Relaxed structures: Fm-3m SrO(100) on F-43m AlAs(110)

10 cells of SrO(100) on 6 of AlAs(110), with [021] along [001]; the film is strained by +4.4% and −1.6% in the plane and −0.5% along its normal. The learned potential PET-MAD placed the film on the substrate, for up to three pairs of terminations. DFT then relaxed up to 6 Å on each side of the interface, with the rest of the substrate held and the rest of the film rigid, and the same atoms of each slab alone.

The interface (54 Al, 54 As, 70 O and 70 Sr atoms), relaxed in r2SCAN+rVV10:
248
Lattice="0 11.3344 0 -12.0219 0 0 0 0 48" pbc="T T F"
As -10.022 4.08 6.718
As -6.015 4.08 6.718
As -2.008 4.08 6.718
As -10.022 9.747 6.718
As -6.015 9.747 6.718
As -2.008 9.747 6.718
Al -8.018 5.238 7.397
Al -4.011 5.238 7.397
Al -0.003 5.238 7.397
Al -8.018 10.906 7.397
Al -4.011 10.906 7.397
Al -0.003 10.906 7.397
Al -10.018 2.849 8.84
Al -6.01 2.849 8.84
Al -2.003 2.849 8.84
Al -10.018 8.516 8.84
Al -6.01 8.516 8.84
Al -2.003 8.516 8.84
As -8.015 1.425 8.953
As -4.008 1.425 8.953
As -0.001 1.425 8.953
As -8.015 7.093 8.953
As -4.008 7.093 8.953
As -0.001 7.093 8.953
As -10.017 4.222 10.916
As -6.01 4.222 10.916
As -2.003 4.222 10.916
As -10.017 9.889 10.916
As -6.01 9.889 10.916
As -2.003 9.889 10.916
Al -12.02 5.653 10.956
Al -8.013 5.653 10.956
Al -4.006 5.653 10.956
Al -12.02 11.32 10.956
Al -8.013 11.32 10.956
Al -4.006 11.32 10.956
As -8.015 1.417 12.939
As -4.007 1.417 12.939
As 0 1.417 12.939
Al -10.018 2.834 12.939
Al -6.011 2.834 12.939
Al -2.004 2.834 12.939
As -8.015 7.084 12.939
As -4.007 7.084 12.939
As 0 7.084 12.939
Al -10.018 8.501 12.939
Al -6.011 8.501 12.939
Al -2.004 8.501 12.939
Al -8.015 0 14.942
Al -4.007 0 14.942
Al 0 0 14.942
As -10.018 4.25 14.942
As -6.011 4.25 14.942
As -2.004 4.25 14.942
Al -8.015 5.667 14.942
Al -4.007 5.667 14.942
Al 0 5.667 14.942
As -10.018 9.918 14.942
As -6.011 9.918 14.942
As -2.004 9.918 14.942
As -8.015 1.417 16.946
As -4.007 1.417 16.946
As 0 1.417 16.946
Al -10.018 2.834 16.946
Al -6.011 2.834 16.946
Al -2.004 2.834 16.946
As -8.015 7.084 16.946
As -4.007 7.084 16.946
As 0 7.084 16.946
Al -10.018 8.501 16.946
Al -6.011 8.501 16.946
Al -2.004 8.501 16.946
As -10.042 4.274 18.94
As -5.999 4.286 18.92
As -2.007 4.292 18.913
Al -8.022 5.671 18.936
Al -8.01 11.288 18.893
Al -4.002 11.287 18.888
Al -0.004 11.278 18.885
Al -4.001 5.727 19.048
Al -0.012 5.721 19.028
As -2.009 9.847 18.991
As -10.016 9.869 18.961
As -6.002 9.856 18.987
As -0.014 1.442 20.832
As -8.027 1.498 20.811
As -3.99 1.485 20.818
Al -5.994 2.88 20.917
Al -1.982 2.904 20.916
Al -10.056 2.885 20.962
As -8.015 7.082 20.977
Al -5.937 8.41 21.023
Al -2.052 8.42 21.046
Al -10.068 8.455 20.995
As -4.001 6.93 21.247
As -0.019 7.027 21.16
Al -0.028 10.93 22.332
Al -7.993 10.995 22.307
Al -4.011 10.966 22.295
Al -8.053 5.168 22.465
As -1.909 4.037 22.985
As -6.016 9.841 23.048
As -10 9.865 23.036
As -10.054 4.042 23.084
As -6.067 3.991 23.053
As -2.047 9.84 23.119
Al -0.033 5.6 23.312
Al -3.964 5.229 23.396
O -0.043 6.223 24.961
O -4.008 5.59 25.118
Sr -2.795 7.713 25.777
Sr -8.817 1.846 25.92
Sr -5.28 2.85 25.915
Sr -1.41 3.838 25.945
Sr -6.393 6.424 25.901
Sr -11.03 8.645 25.851
Sr -0.311 0.597 26.023
Sr -9.797 5.165 25.979
Sr -7.556 9.777 25.963
Sr -4.009 10.925 26.001
O -6.353 0.699 26.119
O -2.781 1.8 26.149
O -8.686 7.457 26.098
O -11.202 2.895 26.198
O -7.537 4.115 26.187
O -5.044 8.618 26.163
O -1.343 9.665 26.186
O -9.924 10.904 26.155
O -2.668 7.392 28.438
Sr -6.373 0.679 28.549
O -8.743 1.816 28.544
Sr -2.747 1.795 28.549
O -5.116 2.997 28.502
O -1.57 4.151 28.48
O -10.01 5.24 28.526
O -6.252 6.321 28.502
Sr -8.739 7.48 28.532
O -11.124 8.529 28.51
Sr -5.141 8.62 28.541
O -7.529 9.738 28.538
Sr -1.509 9.719 28.543
Sr -9.935 10.865 28.548
O -3.937 10.879 28.535
O -0.334 0.662 28.553
Sr -11.105 2.913 28.571
Sr -7.504 4.075 28.556
Sr -3.925 5.224 28.578
Sr -0.313 6.34 28.609
O -6.329 0.672 31.097
Sr -0.318 0.672 31.097
Sr -8.733 1.805 31.097
O -2.722 1.805 31.097
O -11.138 2.939 31.097
Sr -5.127 2.939 31.097
O -7.531 4.072 31.097
Sr -1.52 4.072 31.097
Sr -9.936 5.205 31.097
O -3.925 5.205 31.097
Sr -6.329 6.339 31.097
O -0.318 6.339 31.097
O -8.733 7.472 31.097
Sr -2.722 7.472 31.097
Sr -11.138 8.606 31.097
O -5.127 8.606 31.097
Sr -7.531 9.739 31.097
O -1.52 9.739 31.097
O -9.936 10.873 31.097
Sr -3.925 10.873 31.097
Sr -6.329 0.672 33.657
O -0.318 0.672 33.657
O -8.733 1.805 33.657
Sr -2.722 1.805 33.657
Sr -11.138 2.939 33.657
O -5.127 2.939 33.657
Sr -7.531 4.072 33.657
O -1.52 4.072 33.657
O -9.936 5.205 33.657
Sr -3.925 5.205 33.657
O -6.329 6.339 33.657
Sr -0.318 6.339 33.657
Sr -8.733 7.472 33.657
O -2.722 7.472 33.657
O -11.138 8.606 33.657
Sr -5.127 8.606 33.657
O -7.531 9.739 33.657
Sr -1.52 9.739 33.657
Sr -9.936 10.873 33.657
O -3.925 10.873 33.657
O -6.329 0.672 36.218
Sr -0.318 0.672 36.218
Sr -8.733 1.805 36.218
O -2.722 1.805 36.218
O -11.138 2.939 36.218
Sr -5.127 2.939 36.218
O -7.531 4.072 36.218
Sr -1.52 4.072 36.218
Sr -9.936 5.205 36.218
O -3.925 5.205 36.218
Sr -6.329 6.339 36.218
O -0.318 6.339 36.218
O -8.733 7.472 36.218
Sr -2.722 7.472 36.218
Sr -11.138 8.606 36.218
O -5.127 8.606 36.218
Sr -7.531 9.739 36.218
O -1.52 9.739 36.218
O -9.936 10.873 36.218
Sr -3.925 10.873 36.218
Sr -6.328 0.672 38.779
O -0.323 0.673 38.782
O -8.739 1.807 38.782
Sr -2.722 1.805 38.779
Sr -11.137 2.939 38.779
O -5.132 2.94 38.782
Sr -7.531 4.072 38.779
O -1.526 4.074 38.782
O -9.941 5.207 38.782
Sr -3.924 5.206 38.779
O -6.334 6.34 38.782
Sr -0.317 6.339 38.779
Sr -8.733 7.472 38.779
O -2.728 7.474 38.782
O -11.143 8.607 38.782
Sr -5.126 8.606 38.779
O -7.537 9.741 38.782
Sr -1.52 9.739 38.779
Sr -9.935 10.873 38.779
O -3.93 10.874 38.782
O -6.33 0.665 41.242
O -2.723 1.799 41.242
O -11.138 2.932 41.242
O -7.532 4.066 41.242
O -3.925 5.199 41.242
O -0.318 6.333 41.242
O -8.734 7.466 41.242
O -5.127 8.599 41.242
O -1.521 9.733 41.242
O -9.936 10.866 41.242
Sr -0.32 0.671 41.305
Sr -8.736 1.804 41.305
Sr -5.129 2.938 41.305
Sr -1.523 4.071 41.305
Sr -9.938 5.204 41.305
Sr -6.331 6.338 41.305
Sr -2.725 7.471 41.305
Sr -11.14 8.605 41.305
Sr -7.534 9.738 41.305
Sr -3.927 10.872 41.305

The strained slab of Fm-3m SrO(100) alone (70 O and 70 Sr atoms), relaxed in r2SCAN+rVV10:
140
Lattice="0 11.3344 0 -12.0219 0 0 0 0 28.8" pbc="T T F"
O -6.328 0.65 6.819
Sr -0.318 0.652 6.764
Sr -8.734 1.786 6.764
O -2.721 1.783 6.819
O -11.136 2.917 6.819
Sr -5.127 2.919 6.764
O -7.53 4.05 6.819
Sr -1.521 4.053 6.764
Sr -9.936 5.186 6.764
O -3.923 5.184 6.819
Sr -6.329 6.32 6.764
O -0.317 6.317 6.819
O -8.732 7.45 6.819
Sr -2.723 7.453 6.764
Sr -11.138 8.586 6.764
O -5.125 8.584 6.819
Sr -7.532 9.72 6.764
O -1.519 9.717 6.819
O -9.934 10.851 6.819
Sr -3.925 10.853 6.764
Sr -6.329 0.653 9.288
O -0.318 0.653 9.262
O -8.733 1.786 9.262
Sr -2.722 1.786 9.288
Sr -11.138 2.919 9.288
O -5.127 2.92 9.262
Sr -7.531 4.053 9.288
O -1.52 4.053 9.262
O -9.936 5.186 9.262
Sr -3.925 5.186 9.288
O -6.329 6.32 9.262
Sr -0.318 6.32 9.288
Sr -8.733 7.453 9.288
O -2.722 7.453 9.262
O -11.138 8.587 9.262
Sr -5.127 8.586 9.288
O -7.531 9.72 9.262
Sr -1.52 9.72 9.288
Sr -9.935 10.853 9.288
O -3.925 10.854 9.262
O -6.328 0.653 11.84
Sr -0.317 0.653 11.84
Sr -8.732 1.786 11.84
O -2.721 1.786 11.84
O -11.137 2.92 11.84
Sr -5.126 2.92 11.84
O -7.53 4.053 11.84
Sr -1.519 4.053 11.84
Sr -9.934 5.187 11.84
O -3.924 5.187 11.84
Sr -6.328 6.32 11.84
O -0.317 6.32 11.84
O -8.732 7.454 11.84
Sr -2.721 7.454 11.84
Sr -11.137 8.587 11.84
O -5.126 8.587 11.84
Sr -7.53 9.72 11.84
O -1.519 9.72 11.84
O -9.934 10.854 11.84
Sr -3.924 10.854 11.84
Sr -6.328 0.653 14.4
O -0.317 0.653 14.4
O -8.732 1.786 14.4
Sr -2.721 1.786 14.4
Sr -11.137 2.92 14.4
O -5.126 2.92 14.4
Sr -7.53 4.053 14.4
O -1.519 4.053 14.4
O -9.934 5.187 14.4
Sr -3.924 5.187 14.4
O -6.328 6.32 14.4
Sr -0.317 6.32 14.4
Sr -8.732 7.454 14.4
O -2.721 7.454 14.4
O -11.137 8.587 14.4
Sr -5.126 8.587 14.4
O -7.53 9.72 14.4
Sr -1.519 9.72 14.4
Sr -9.934 10.854 14.4
O -3.924 10.854 14.4
O -6.328 0.653 16.961
Sr -0.317 0.653 16.961
Sr -8.732 1.786 16.961
O -2.721 1.786 16.961
O -11.137 2.92 16.961
Sr -5.126 2.92 16.961
O -7.53 4.053 16.961
Sr -1.519 4.053 16.961
Sr -9.934 5.187 16.961
O -3.924 5.187 16.961
Sr -6.328 6.32 16.961
O -0.317 6.32 16.961
O -8.732 7.454 16.961
Sr -2.721 7.454 16.961
Sr -11.137 8.587 16.961
O -5.126 8.587 16.961
Sr -7.53 9.72 16.961
O -1.519 9.72 16.961
O -9.934 10.854 16.961
Sr -3.924 10.854 16.961
Sr -6.327 0.653 19.522
O -0.322 0.655 19.525
O -8.738 1.788 19.525
Sr -2.721 1.786 19.522
Sr -11.136 2.92 19.522
O -5.131 2.921 19.525
Sr -7.529 4.053 19.522
O -1.524 4.055 19.525
O -9.94 5.188 19.525
Sr -3.923 5.187 19.522
O -6.333 6.322 19.525
Sr -0.316 6.32 19.522
Sr -8.732 7.454 19.522
O -2.727 7.455 19.525
O -11.142 8.589 19.525
Sr -5.125 8.587 19.522
O -7.535 9.722 19.525
Sr -1.518 9.72 19.522
Sr -9.934 10.854 19.522
O -3.929 10.855 19.525
O -6.328 0.647 21.985
Sr -0.319 0.652 22.047
Sr -8.735 1.785 22.047
O -2.722 1.78 21.985
O -11.137 2.913 21.985
Sr -5.128 2.919 22.047
O -7.53 4.047 21.985
Sr -1.522 4.052 22.047
Sr -9.937 5.186 22.047
O -3.924 5.18 21.985
Sr -6.33 6.319 22.047
O -0.317 6.314 21.985
O -8.733 7.447 21.985
Sr -2.724 7.453 22.047
Sr -11.139 8.586 22.047
O -5.126 8.581 21.985
Sr -7.532 9.719 22.047
O -1.52 9.714 21.985
O -9.935 10.848 21.985
Sr -3.926 10.853 22.047
